Relaxed structures: P63mc AlN(11-20) on Pbca HfO2(010)

1 cell of AlN(11-20) on 1 of HfO2(010), with [0001] along [100]; the film is strained by +1.3% and −2.9% in the plane and +0.8% along its normal. The learned potential PET-MAD placed the film on the substrate, for up to three pairs of terminations. DFT then relaxed up to 6 Å on each side of the interface, with the rest of the substrate held and the rest of the film rigid, and the same atoms of each slab alone.

The strained slab of P63mc AlN(11-20) alone (24 Al and 24 N atoms), relaxed in r2SCAN+rVV10:
48
Lattice="5.037 0 0 0 5.2138 0 0 0 30.24" pbc="T T F"
N 1.762 3.02 6.526
N 4.28 4.804 6.525
Al 3.53 3.186 6.695
Al 1.011 4.638 6.695
Al 3.639 0.442 8.04
Al 1.12 2.167 8.04
N 1.738 0.414 8.081
N 4.256 2.196 8.081
N 1.723 3.014 9.643
N 4.242 4.809 9.643
Al 3.627 3.042 9.658
Al 1.109 4.782 9.659
N 1.727 0.415 11.214
Al 3.628 0.43 11.209
Al 1.11 2.179 11.209
N 4.245 2.194 11.213
N 1.726 3.024 12.775
Al 3.627 3.036 12.776
Al 1.108 4.787 12.776
N 4.243 4.799 12.776
N 1.726 0.418 14.339
Al 3.627 0.429 14.339
Al 1.108 2.18 14.339
N 4.243 2.192 14.339
N 1.726 3.024 15.902
Al 3.627 3.036 15.902
Al 1.108 4.787 15.902
N 4.243 4.799 15.902
N 1.726 0.418 17.465
Al 3.627 0.429 17.465
Al 1.108 2.18 17.465
N 4.243 2.192 17.465
N 1.728 3.024 19.024
Al 3.627 3.039 19.023
Al 1.108 4.785 19.023
N 4.246 4.799 19.024
N 1.723 0.409 20.589
Al 3.626 0.435 20.569
Al 1.107 2.175 20.569
N 4.241 2.201 20.589
N 4.255 4.8 22.15
N 1.736 3.024 22.151
Al 3.638 3.05 22.187
Al 1.118 4.775 22.189
Al 3.531 0.582 23.526
Al 1.011 2.027 23.526
N 1.767 0.415 23.694
N 4.285 2.194 23.693
